Relaxed structures from a DFT study of the reaction Si-H + HBr → Si-Br + H2 of one molecule with one Si-H bond in hydrogenated amorphous silicon carbonitride (SiCN:H) with 39% H (modelled as Si36N22C28H54)

They can include metastable forms, forms that only their symmetry keeps from distorting, and reference structures, such as a clean host or a free molecule. Many lattices were held, and may come from another functional. Learned potentials proposed many of the starting structures, and made any amorphous part.

A cell of the film with the gas or its products, at a minimum along the reaction's path (1 Br, 28 C, 55 H, 22 N and 36 Si atoms), relaxed in r2SCAN+rVV10:
142
Lattice="11.2505 -0.0813 -0.3651 -0.0861 11.3931 0.3412 -0.3669 0.3356 11.7494" pbc="T T T"
Br 9.585 0.366 -0.104
Si 7.281 0.236 -0.003
C 9.457 3.931 0.086
Si 10.954 7.978 0.116
H 9.146 2.886 0.166
H 3.688 0.779 0.332
H 0.163 5.823 0.283
Si 3.997 6.285 0.353
Si 2.519 8.641 0.378
Si 5.436 8.961 0.409
H 9.334 9.57 0.56
N 9.462 8.568 0.677
Si 8.132 7.489 0.94
N 0.977 9.215 0.877
H 9.587 4.316 1.096
N -0.015 6.422 1.089
N 2.616 7.063 1.06
H 6.022 5.102 1.244
N 3.927 9.378 1.217
C 5.174 5.624 1.7
C 6.579 8.304 1.696
C 7.002 0.045 1.788
H 5.974 0.414 1.935
H 9.652 6.203 2.03
Si 1.331 6.634 2.145
H 4.588 4.871 2.248
H 7.657 0.731 2.337
N 8.711 6.525 2.277
Si 0.896 9.484 2.57
H 9.231 9.407 2.709
H -0.082 10.553 2.813
Si 5.721 7.004 2.857
Si 6.941 9.722 2.925
H 10.936 4.557 2.98
Si 3.902 9.19 3.002
N 0.52 7.89 3.121
H 2.125 1.029 3.255
N 2.088 5.595 3.268
H 4.154 2.927 3.407
N 2.376 9.837 3.409
H 9.685 0.982 3.494
H 9.348 4.104 3.575
H 1.695 4.737 3.649
N 4.171 7.519 3.575
C 8.609 9.239 3.607
C 10.414 4.136 3.841
Si 8.583 7.341 3.829
C 5.352 9.956 3.929
H 10.749 3.105 3.967
H 5.245 11.027 4.137
N 6.907 6.952 4.157
C 1.903 0.848 4.312
H 5.294 1.993 4.408
C 4.434 2.676 4.439
Si 3.026 6.511 4.439
C 9.39 0.608 4.482
H 0.89 1.227 4.483
H 6.032 4.873 4.607
H 8.344 0.892 4.658
Si 0.318 7.934 4.832
H 5.331 9.429 4.888
Si 9.539 10.145 4.921
Si 1.808 10.445 4.944
H 6.555 6.839 5.102
C 10.01 6.938 5.099
H 9.993 1.13 5.236
Si 2.984 1.928 5.32
C 0.097 9.772 5.327
Si 4.956 4.22 5.366
Si 10.486 5.147 5.408
N 1.904 7.436 5.406
N 1.882 3.214 5.571
N 3.612 5.337 5.584
H 0.966 2.853 5.83
H 8.237 4.517 6.112
Si 2.277 4.578 6.506
H 7.912 9.219 6.53
C 9.236 4.442 6.566
C 8.996 9.425 6.565
C 2.441 9.966 6.639
H 9.444 3.375 6.745
N 0.717 5.231 6.705
H 6.394 2.925 6.813
Si 9.893 7.793 6.826
H 5.029 10.698 6.783
N 3.536 1.335 6.895
C 5.57 3.627 7.035
Si 2.118 8.064 6.999
H 6.731 6.031 7.071
Si 0.63 9.962 7.148
H 8.953 0.486 7.392
H 0.644 5.941 7.44
Si 3.728 10.986 7.452
H 4.254 7.451 7.66
C 0.426 8.198 7.808
Si 4.196 2.672 7.879
H 6.347 8.352 7.95
Si 9.32 10.501 8.042
Si 6.33 4.996 8.082
N 9.023 6.996 8.139
C 2.995 4.128 8.163
Si 9.234 5.255 8.238
C 3.313 7.422 8.228
H 6.391 11.154 8.436
H 8.069 1.45 8.693
H 2.123 3.781 8.744
C -0.069 10.648 8.735
H 10.525 4.945 8.929
N 6.009 8.57 8.888
H 6.027 1.828 9.093
H 7.958 3.455 9.126
C 7.801 4.538 9.129
Si 3.576 5.687 9.084
N 3.833 10.46 9.115
N 5.311 5.81 9.219
H 0.229 11.613 9.158
H 8.191 1.619 9.409
C 4.966 1.876 9.355
Si 0.451 8.941 9.528
C 8.431 9.746 9.483
Si 6.631 10.108 9.46
Si 3.506 8.748 9.586
Si 8.858 7.91 9.653
Si 5.914 7.247 10.027
H 4.902 2.574 10.201
N 10.527 8.105 10.176
H 8.937 10.204 10.334
Si 4.301 11.622 10.338
N 1.971 8.931 10.392
H 2.555 1.686 10.589
C 2.966 5.405 10.839
Si 7.721 5.109 10.901
H 1.869 5.413 10.89
C 7.614 7.011 10.891
H 3.281 4.37 11.04
C 4.519 7.947 11.019
C 2.969 0.799 11.091
C 5.835 10.713 11.102
H 6.647 1.959 11.321
H 10.054 4.271 11.318
H 6.474 4.59 11.523
H 2.058 11.496 11.583

A cell of the film after the reaction, with the volatile product taken out (1 Br, 28 C, 53 H, 22 N and 36 Si atoms), relaxed in r2SCAN+rVV10:
140
Lattice="11.2505 -0.0813 -0.3651 -0.0861 11.3931 0.3412 -0.3669 0.3356 11.7494" pbc="T T T"
Si 7.101 0.293 0
H 6.272 1.51 0.145
Si 10.953 8.011 0.18
H 3.617 0.793 0.32
C 9.433 3.95 0.26
H 0.137 5.852 0.359
Si 3.995 6.284 0.406
Si 2.515 8.646 0.415
Si 5.419 8.955 0.447
H 9.264 9.587 0.495
H 9.068 2.978 0.597
N 9.458 8.624 0.75
N 0.983 9.238 0.927
Si 8.144 7.489 0.99
H 9.656 4.541 1.142
N 2.61 7.068 1.099
N -0.024 6.457 1.165
N 3.909 9.388 1.235
H 6.019 5.131 1.333
C 6.596 8.307 1.721
C 5.163 5.656 1.775
H 8.765 11.218 1.95
C 7.673 11.285 2.005
H 9.675 6.233 2.108
Si 1.339 6.664 2.203
H 7.544 0.756 2.306
H 4.582 4.907 2.331
N 8.729 6.549 2.341
Si 0.91 9.517 2.62
H 9.291 9.31 2.849
Si 5.729 7.047 2.916
Si 7.065 9.735 2.879
H -0.08 10.585 2.85
Si 3.924 9.265 3.012
H 11.003 4.531 3.065
N 0.533 7.926 3.179
H 2.004 1.076 3.329
N 2.121 5.643 3.325
H 4.171 2.937 3.439
N 2.389 9.888 3.455
H 9.674 1.005 3.631
H 9.386 4.142 3.628
H 5.268 11.289 3.563
H 1.76 4.773 3.711
N 4.203 7.618 3.654
C 8.626 9.176 3.721
C 5.406 10.205 3.692
C 10.447 4.135 3.916
Si 8.585 7.312 3.92
H 10.737 3.091 4.051
N 6.902 6.937 4.218
C 1.862 0.868 4.395
H 5.304 2.003 4.447
C 4.443 2.685 4.472
Si 3.056 6.567 4.495
C 9.348 0.591 4.591
H 6.066 4.858 4.636
H 8.291 0.849 4.732
H 0.861 1.232 4.652
H 5.415 10.015 4.775
Si 0.32 7.946 4.891
Si 9.528 10.13 5.013
Si 1.798 10.461 4.998
H 6.526 6.87 5.159
C 10.026 6.923 5.174
H 9.908 1.099 5.387
Si 2.993 1.943 5.356
Si 4.979 4.23 5.399
C 0.09 9.778 5.39
Si 10.522 5.141 5.487
N 1.911 7.456 5.461
N 1.916 3.252 5.599
N 3.652 5.374 5.624
H 0.994 2.907 5.856
H 8.282 4.475 6.186
Si 2.32 4.603 6.549
C 9.281 4.414 6.642
H 7.913 9.203 6.616
C 8.994 9.421 6.663
C 2.435 9.975 6.685
H 6.422 2.932 6.84
H 9.504 3.35 6.818
N 0.756 5.24 6.776
H 5.031 10.688 6.806
N 3.552 1.34 6.923
Si 9.903 7.785 6.901
C 5.596 3.631 7.068
H 6.778 6.021 7.131
Si 2.121 8.073 7.056
Si 0.627 9.971 7.211
H 0.679 5.938 7.521
Si 3.729 10.987 7.479
H 8.895 0.5 7.582
H 4.259 7.442 7.701
Si 4.228 2.668 7.907
C 0.432 8.205 7.869
H 6.336 8.358 8.01
Si 6.357 4.986 8.133
Si 9.301 10.505 8.144
C 3.031 4.124 8.202
N 9.049 6.964 8.208
Si 9.26 5.223 8.314
C 3.319 7.414 8.273
H 6.414 11.148 8.515
H 2.149 3.774 8.766
C -0.078 10.652 8.803
H 10.544 4.919 9.022
N 6.004 8.565 8.953
H 6.056 1.76 9.091
Si 3.596 5.678 9.134
N 3.819 10.451 9.132
H 7.96 3.416 9.173
C 7.817 4.504 9.194
H 0.229 11.613 9.23
N 5.331 5.803 9.264
C 4.998 1.847 9.368
Si 6.628 10.1 9.54
Si 3.515 8.74 9.625
Si 0.452 8.944 9.587
C 8.425 9.698 9.571
Si 8.869 7.874 9.716
Si 5.926 7.234 10.085
H 4.961 2.556 10.206
N 10.532 8.108 10.244
N 1.977 8.93 10.434
H 8.946 10.151 10.411
Si 4.263 11.614 10.354
Br 8.559 1.292 10.565
H 2.516 1.702 10.562
H 1.889 5.375 10.941
C 2.987 5.39 10.892
Si 7.718 5.068 10.975
C 7.629 6.981 10.954
C 2.918 0.814 11.073
H 3.322 4.36 11.093
C 4.52 7.931 11.067
C 5.753 10.702 11.145
H 9.994 4.109 11.455
H 2.004 11.51 11.544
H 6.448 4.565 11.566

A cell of the film after the gas was taken out (28 C, 54 H, 22 N and 36 Si atoms), relaxed in r2SCAN+rVV10:
140
Lattice="11.2505 -0.0813 -0.3651 -0.0861 11.3931 0.3412 -0.3669 0.3356 11.7494" pbc="T T T"
Si 6.985 0.345 -0.085
H 9.169 2.771 0.058
C 9.45 3.832 0.06
Si 10.914 7.993 0.123
H 3.504 0.766 0.221
H 5.966 1.362 0.292
H 0.104 5.837 0.298
Si 3.956 6.275 0.34
Si 2.473 8.634 0.352
Si 5.375 8.95 0.372
H 9.206 9.553 0.446
N 9.417 8.593 0.691
Si 8.101 7.463 0.931
N 0.94 9.225 0.864
N 2.567 7.056 1.032
H 9.555 4.152 1.097
N -0.068 6.435 1.106
N 3.865 9.377 1.165
H 5.983 5.133 1.277
C 6.56 8.301 1.646
C 5.124 5.657 1.714
H 8.792 11.117 1.708
C 7.712 11.259 1.843
H 9.607 6.169 2.044
Si 1.3 6.653 2.141
H 7.702 0.731 2.173
H 4.545 4.907 2.272
N 8.676 6.522 2.284
Si 0.876 9.509 2.555
H 9.275 9.303 2.795
Si 7.053 9.753 2.764
H -0.117 10.576 2.783
Si 5.69 7.054 2.852
Si 3.893 9.273 2.94
H 10.958 4.545 3.003
N 0.494 7.919 3.115
H 1.961 1.077 3.265
N 2.088 5.64 3.265
H 4.125 2.938 3.374
N 2.353 9.887 3.389
H 5.233 11.317 3.383
H 9.638 1.002 3.551
H 9.344 4.149 3.576
N 4.167 7.629 3.593
C 5.386 10.242 3.567
H 1.732 4.769 3.655
C 8.588 9.176 3.651
C 10.406 4.146 3.856
Si 8.541 7.31 3.856
H 10.702 3.104 3.992
N 6.859 6.94 4.158
C 1.82 0.867 4.331
H 5.26 2.002 4.377
C 4.4 2.685 4.407
Si 3.02 6.571 4.432
C 9.308 0.596 4.513
H 8.25 0.857 4.649
H 0.818 1.23 4.589
H 6.03 4.856 4.582
H 5.417 10.112 4.659
Si 0.278 7.947 4.828
Si 9.484 10.135 4.947
Si 1.757 10.46 4.93
H 6.476 6.899 5.097
C 9.981 6.934 5.116
H 9.867 1.107 5.307
Si 2.951 1.941 5.291
Si 4.938 4.227 5.336
C 0.047 9.78 5.325
Si 10.483 5.153 5.427
N 1.867 7.454 5.397
N 1.875 3.251 5.536
N 3.613 5.375 5.562
H 0.954 2.907 5.795
H 8.242 4.493 6.12
Si 2.281 4.603 6.485
C 9.239 4.435 6.58
H 7.869 9.232 6.564
C 8.95 9.449 6.613
C 2.393 9.968 6.614
N 0.718 5.243 6.714
H 4.989 10.682 6.726
H 6.374 2.918 6.771
H 9.46 3.372 6.767
Si 9.854 7.801 6.844
N 3.508 1.331 6.857
C 5.551 3.617 7.004
Si 2.08 8.068 6.992
H 6.742 6.002 7.072
Si 0.588 9.97 7.146
Si 3.689 10.977 7.405
H 0.641 5.938 7.462
H 8.879 0.54 7.569
H 4.222 7.44 7.64
Si 4.183 2.656 7.846
C 0.389 8.204 7.806
H 6.353 8.343 7.957
C 2.99 4.118 8.138
Si 6.316 4.965 8.07
Si 9.269 10.529 8.098
Si 9.211 5.248 8.25
N 8.986 6.993 8.154
C 3.28 7.405 8.208
H 6.365 11.138 8.446
H 2.107 3.771 8.702
C -0.109 10.654 8.742
N 6.007 8.551 8.894
H 6.003 1.734 9.024
H 10.502 4.96 8.952
H 7.956 3.394 9.104
C 7.783 4.481 9.124
Si 3.56 5.668 9.072
N 3.773 10.43 9.052
N 5.296 5.789 9.203
H 0.215 11.61 9.165
C 4.948 1.829 9.307
Si 0.412 8.941 9.524
C 8.39 9.757 9.547
Si 6.577 10.105 9.489
Si 3.467 8.728 9.559
Si 8.822 7.903 9.673
Si 5.892 7.222 10.022
H 4.921 2.529 10.152
N 10.492 8.111 10.184
Si 4.201 11.592 10.283
H 2.434 1.671 10.447
N 1.935 8.919 10.371
H 8.905 10.24 10.384
H 7.603 1.345 10.757
C 2.948 5.379 10.828
Si 7.704 5.049 10.902
H 1.85 5.367 10.875
C 7.599 6.963 10.896
C 2.829 0.787 10.968
H 3.279 4.348 11.029
C 4.48 7.919 10.996
C 5.684 10.692 11.074
H 10.054 4.242 11.312
H 1.918 11.476 11.416
H 6.459 4.541 11.54

A cell of the film with the gas or its products, at a minimum along the reaction's path (1 Br, 28 C, 55 H, 22 N and 36 Si atoms), relaxed in r2SCAN+rVV10:
142
Lattice="11.5693 0.2679 -0.4327 0.2692 11.4984 0.0281 -0.4302 0.0328 11.6362" pbc="T T T"
C 7.874 11.092 0.105
Si 8.816 1.009 0.308
H 8.272 3.427 0.278
C 5.376 6.907 0.323
N 4.958 2.992 0.38
H 0.399 3.476 0.56
H 0.491 5.37 0.607
H 11.416 8.475 0.727
H 3.559 9.754 0.695
C 0.185 2.432 0.773
Si 3.416 3.687 0.938
C 8.014 2.62 0.983
H 11.017 2.726 1.141
Si 3.674 6.801 1.069
H 6.13 6.846 1.115
C 0.731 8.856 1.123
H 4.782 10.826 1.077
C 5.05 0.262 1.233
Si 1.765 1.521 1.185
Si 0.348 10.686 1.189
C 10.17 0.312 1.547
Si 6.271 3.093 1.546
Si 6.981 11.035 1.808
N 1.785 11.432 1.839
H 10.713 1.205 1.885
H 8.58 2.874 1.898
H 6.401 4.524 1.921
C 3.368 5.206 1.956
C 2.906 2.416 2.266
H 11.61 6.868 2.35
H 4.08 8.921 2.296
Br 8.73 6.522 2.402
H 4.288 5.058 2.549
C 3.477 8.025 2.485
Si 4.314 1.254 2.599
Si 1.665 8.446 2.7
N 6.287 9.783 2.846
N 7.789 0.375 2.955
N 5.72 2.22 2.969
H 6.885 8.997 3.111
Si 9.684 11.272 3.22
H 9.639 9.786 3.292
Si 2.13 5.473 3.425
H 9.733 6.218 3.387
C 0.927 6.883 3.358
Si 2.12 11.322 3.518
H 5.636 6.742 3.659
N 1.466 9.766 3.818
Si 2.09 2.646 3.904
N 1.144 4.102 3.906
C 3.923 11.575 3.934
Si 6.875 1.436 3.99
Si 4.306 7.309 4.035
N 1.041 1.252 4.136
H 7.387 3.61 4.204
Si 5.349 10.368 4.241
H 0.609 7.012 4.403
N 7.731 2.758 4.649
N 3.345 5.902 4.649
H 10.778 5.708 4.686
H 1.194 9.476 4.744
N 10.537 11.721 4.789
Si 11.376 1.571 4.897
N 10.502 3.08 4.91
H 5.455 4.395 4.977
C 5.915 0.373 5.163
Si -0.002 4.191 5.246
H 9.524 8.647 5.239
C 4.753 8.789 5.169
C 3.228 2.762 5.441
Si 4.165 1.051 5.464
Si 4.072 4.52 5.501
H 8.54 5.578 5.539
Si 8.957 3.122 5.788
H 3.875 9.083 5.764
H 5.519 8.448 5.883
H 8.338 9.753 5.945
H 6.516 0.213 6.066
C 9.332 9.313 6.087
H 1.529 10.129 6.231
Si 10.656 10.621 6.227
H 0.792 8.506 6.313
C 8.666 4.872 6.368
N 0.945 4.202 6.692
N 0.735 1.437 6.799
H 1.511 5.044 6.814
C 0.791 9.511 6.763
Si 1.91 2.761 6.875
N 3.812 0.272 6.952
H 7.739 4.893 6.955
H 9.476 5.237 7.01
H 9.308 8.702 6.995
H 4.501 10.841 7.009
N 8.531 2.095 7.177
N 4.071 4.924 7.181
H 7.572 2.444 7.326
H 4.19 5.897 7.446
C 10.631 11.492 7.917
H 5.502 2.884 7.977
H 7.186 10.996 7.96
H 2.885 8.63 8.309
Si 0.332 0.827 8.353
Si 8.811 0.917 8.42
Si 4.322 3.712 8.389
Si 1.666 9.49 8.411
Si 3.297 0.762 8.502
C 2.818 2.599 8.488
H 0.701 6.04 8.729
N 7.756 11.326 8.735
H 11.211 4.988 8.823
C 2.051 11.251 8.895
H 9.273 8.605 9.186
H 5.576 1.093 9.329
H 10.843 6.678 9.261
Si 10.907 10.342 9.442
N 0.189 2.156 9.53
C 0.077 5.68 9.553
H 4.652 4.384 9.661
N 0.618 8.872 9.679
C 4.669 0.681 9.777
H 6.657 9.273 9.86
C 9.404 9.356 9.981
H 5.167 11.12 10.002
Si 1.785 2.679 10.057
H 8.52 2.654 10.086
Si 7.776 10.227 10.118
C 8.997 1.665 10.177
Si 10.798 1.823 10.444
H 3.577 9.446 10.642
Si 1.907 11.251 10.726
H 9.663 8.794 10.884
N 2.004 4.058 11.12
Si 1.048 5.514 11.12
C 0.046 11.277 11.091
Si 1.367 8.504 11.24
C 2.311 1.362 11.261
H 5.119 6.12 11.253
C 2.756 9.712 11.318
H 6.618 11.677 11.269
Si 4.147 1.375 11.438
N 2.005 6.915 11.447
H 5.09 7.887 11.429

A cell of the film with the gas or its products, at a minimum along the reaction's path (1 Br, 28 C, 55 H, 22 N and 36 Si atoms), relaxed in r2SCAN+rVV10:
142
Lattice="11.5693 0.2679 -0.4327 0.2692 11.4984 0.0281 -0.4302 0.0328 11.6362" pbc="T T T"
H 5.528 7.867 -0.171
C 7.866 11.085 0.121
Si 8.807 1.002 0.322
H 8.251 3.408 0.28
N 4.954 3.008 0.404
H 10.631 5.899 0.399
C 5.379 6.916 0.352
H 0.405 3.477 0.563
H 0.489 5.393 0.597
Br 9.226 6.236 0.668
H 11.405 8.485 0.742
H 3.557 9.763 0.719
C 0.179 2.438 0.787
C 8.003 2.606 0.992
Si 3.413 3.696 0.963
Si 3.677 6.81 1.099
H 6.14 6.844 1.138
C 0.726 8.859 1.144
H 4.778 10.841 1.088
C 5.046 0.275 1.25
Si 1.76 1.528 1.203
H 11.012 2.742 1.156
Si 0.344 10.69 1.208
C 10.163 0.313 1.563
Si 6.273 3.098 1.567
Si 6.974 11.04 1.824
H 10.701 1.211 1.898
H 8.578 2.873 1.898
H 6.427 4.53 1.946
N 1.78 11.44 1.857
C 3.355 5.216 1.977
C 2.898 2.424 2.284
H 4.061 8.933 2.324
H 11.541 6.898 2.488
C 3.463 8.032 2.51
Si 4.307 1.263 2.618
H 4.271 5.062 2.576
Si 1.649 8.45 2.728
N 6.269 9.792 2.861
N 7.782 0.375 2.974
N 5.713 2.229 2.989
H 6.862 9.002 3.122
Si 9.678 11.273 3.237
H 9.63 9.785 3.305
Si 2.111 5.482 3.45
C 0.911 6.9 3.413
Si 2.111 11.332 3.537
H 5.628 6.752 3.681
N 1.455 9.778 3.837
Si 2.08 2.656 3.923
N 1.133 4.107 3.923
Si 6.869 1.439 4.007
C 3.914 11.584 3.952
Si 4.295 7.317 4.059
N 1.033 1.261 4.152
H 7.341 3.614 4.258
Si 5.337 10.377 4.259
H 0.671 7.035 4.478
N 7.722 2.761 4.668
H 10.759 5.717 4.697
N 3.336 5.909 4.668
H 1.161 9.496 4.759
N 10.535 11.72 4.805
Si 11.368 1.577 4.915
N 10.493 3.08 4.931
H 5.446 4.403 4.996
C 5.906 0.377 5.18
C 4.742 8.798 5.189
Si -0.028 4.211 5.26
H 9.543 8.63 5.273
Si 4.158 1.06 5.482
C 3.221 2.768 5.458
Si 4.061 4.526 5.52
H 8.579 5.584 5.553
Si 8.95 3.125 5.805
H 3.863 9.094 5.781
H 5.507 8.46 5.907
H 8.343 9.753 5.932
H 6.509 0.216 6.081
C 9.333 9.313 6.103
H 1.532 10.128 6.249
Si 10.655 10.623 6.245
H 0.794 8.507 6.338
C 8.654 4.874 6.383
N 0.932 4.203 6.706
N 0.732 1.438 6.816
H 1.492 5.049 6.833
C 0.793 9.513 6.783
Si 1.899 2.77 6.891
H 7.707 4.906 6.935
N 3.811 0.281 6.972
H 9.288 8.719 7.022
H 4.514 10.856 7.033
H 9.446 5.224 7.056
N 8.524 2.095 7.194
N 4.065 4.931 7.2
H 7.567 2.447 7.347
H 4.188 5.904 7.463
C 10.629 11.495 7.933
H 5.495 2.89 7.994
H 7.181 10.996 7.975
H 2.887 8.639 8.331
Si 0.327 0.831 8.369
Si 8.805 0.916 8.435
Si 4.316 3.719 8.406
Si 1.667 9.498 8.431
Si 3.293 0.771 8.52
C 2.811 2.608 8.504
H 0.675 6.086 8.732
H 11.228 4.997 8.821
N 7.749 11.325 8.751
C 2.049 11.258 8.915
H 9.276 8.605 9.209
H 5.574 1.103 9.346
H 10.825 6.672 9.291
N 0.182 2.16 9.549
Si 10.904 10.347 9.458
C 0.074 5.696 9.558
H 4.645 4.391 9.678
N 0.619 8.878 9.7
C 4.666 0.695 9.796
H 6.658 9.264 9.871
C 9.406 9.364 9.996
H 5.162 11.134 10.024
Si 1.78 2.681 10.072
H 8.513 2.65 10.105
Si 7.773 10.222 10.132
C 8.991 1.662 10.193
Si 10.79 1.824 10.46
H 3.575 9.452 10.665
Si 1.906 11.259 10.745
H 9.657 8.804 10.902
N 1.999 4.066 11.136
Si 1.079 5.53 11.1
C 0.045 11.281 11.11
C 2.308 1.372 11.28
H 5.118 6.135 11.274
Si 1.363 8.518 11.264
C 2.755 9.721 11.341
H 6.611 11.672 11.284
Si 4.146 1.391 11.457
N 2.008 6.926 11.469

A cell of the film with the gas or its products, at a minimum along the reaction's path (1 Br, 28 C, 55 H, 22 N and 36 Si atoms), relaxed in r2SCAN+rVV10:
142
Lattice="11.5693 0.2679 -0.4327 0.2692 11.4984 0.0281 -0.4302 0.0328 11.6362" pbc="T T T"
C 7.862 11.053 0.053
Si 8.801 0.976 0.228
H 8.268 3.393 0.175
C 5.393 6.887 0.212
N 4.955 3.001 0.305
H 0.34 3.461 0.48
H 3.579 9.746 0.601
C 0.151 2.412 0.688
H 11.47 8.454 0.663
H 0.636 5.356 0.797
C 8.01 2.596 0.892
Si 3.416 3.685 0.87
Si 3.703 6.793 0.983
H 6.171 6.832 0.981
C 0.767 8.854 1.034
H 4.778 10.841 1.006
Si 1.75 1.527 1.098
H 10.995 2.689 1.067
Si 0.349 10.673 1.111
C 5.044 0.28 1.155
C 10.155 0.281 1.469
Si 6.275 3.098 1.463
H 10.692 1.178 1.81
H 8.584 2.855 1.8
H 6.446 4.53 1.829
Si 6.97 11.054 1.753
N 1.775 11.441 1.759
C 3.388 5.204 1.881
C 2.886 2.423 2.188
H 4.163 8.911 2.193
C 3.533 8.035 2.386
Si 4.304 1.274 2.521
H 4.306 5.053 2.477
Si 1.727 8.467 2.601
H 0.066 6.677 2.744
N 6.274 9.815 2.8
N 7.78 0.405 2.898
N 5.711 2.244 2.892
H 6.874 9.036 3.074
Si 9.664 11.258 3.15
H 9.577 9.77 3.215
Si 2.13 5.483 3.329
C 0.989 6.924 3.267
Si 2.117 11.34 3.435
H 5.659 6.754 3.627
N 1.502 9.772 3.732
C 3.642 0.109 3.829
Si 2.06 2.661 3.821
N 1.099 4.117 3.794
Si 6.857 1.47 3.933
Si 4.315 7.321 3.961
N 1.022 1.26 4.059
H 7.417 3.66 4.146
Br 9.944 5.999 4.154
Si 5.326 10.4 4.186
H 0.723 7.07 4.322
N 7.68 2.802 4.629
Si 11.461 4.412 4.647
N 3.341 5.914 4.558
H 1.281 9.458 4.664
N 10.543 11.68 4.702
Si 11.356 1.539 4.822
N 10.445 3.018 4.837
H 5.436 4.397 4.966
C 5.886 0.411 5.103
C 4.729 8.812 5.101
H 9.392 8.644 5.235
Si 4.13 1.09 5.388
C 3.176 2.798 5.366
Si 4.037 4.544 5.439
H 3.839 9.097 5.682
H 8.305 9.948 5.743
Si 8.918 3.04 5.788
H 5.486 8.479 5.829
H 6.474 0.248 6.013
C 9.215 9.395 6.01
H 8.152 5.406 6.187
H 0.84 8.546 6.179
H 1.481 10.213 6.154
Si 10.635 10.597 6.153
N 0.824 4.246 6.545
H 10.904 7.113 6.538
H 1.403 5.088 6.615
N 0.7 1.444 6.731
C 8.688 4.634 6.743
C 0.79 9.527 6.668
Si 1.83 2.805 6.788
N 3.771 0.307 6.868
H 4.479 10.885 6.936
N 8.439 1.827 7
H 9.035 8.872 6.952
H 7.443 2.079 7.051
N 3.978 4.967 7.112
H 9.636 5.06 7.087
H 11.216 7.407 7.147
H 4.097 5.942 7.369
H 8.099 4.385 7.634
H 5.438 2.944 7.894
H 7.236 10.807 7.906
C 10.635 11.448 7.854
H 2.903 8.652 8.201
Si 0.312 0.816 8.284
Si 8.78 0.806 8.349
Si 4.253 3.759 8.316
Si 1.674 9.496 8.314
Si 3.264 0.803 8.417
C 2.753 2.64 8.402
N 7.743 11.205 8.694
H 0.308 5.402 8.807
C 2.044 11.257 8.817
H 9.293 8.555 9.14
H 5.562 1.144 9.232
H 10.857 6.766 9.322
Si 10.921 10.305 9.37
N 0.156 2.147 9.459
H 10.674 5.002 9.469
H 4.579 4.422 9.592
N 0.641 8.849 9.586
C 4.657 0.725 9.679
C -0.171 5.549 9.78
H 6.687 9.16 9.871
C 9.435 9.301 9.938
H 5.157 11.16 9.877
H 8.473 2.592 9.983
Si 1.748 2.687 9.989
C 8.967 1.613 10.084
Si 7.789 10.139 10.098
Si 10.768 1.793 10.361
H 3.596 9.464 10.542
Si 1.907 11.248 10.646
H 9.725 8.732 10.827
C 0.044 11.258 11.013
N 1.98 4.046 11.074
H 5.12 6.097 11.141
Si 1.394 8.491 11.148
C 2.302 1.364 11.178
Si 1.025 5.493 11.184
C 2.773 9.71 11.224
H 6.603 11.609 11.187
H 5.092 7.862 11.306
Si 4.142 1.389 11.355
N 2.015 6.899 11.369
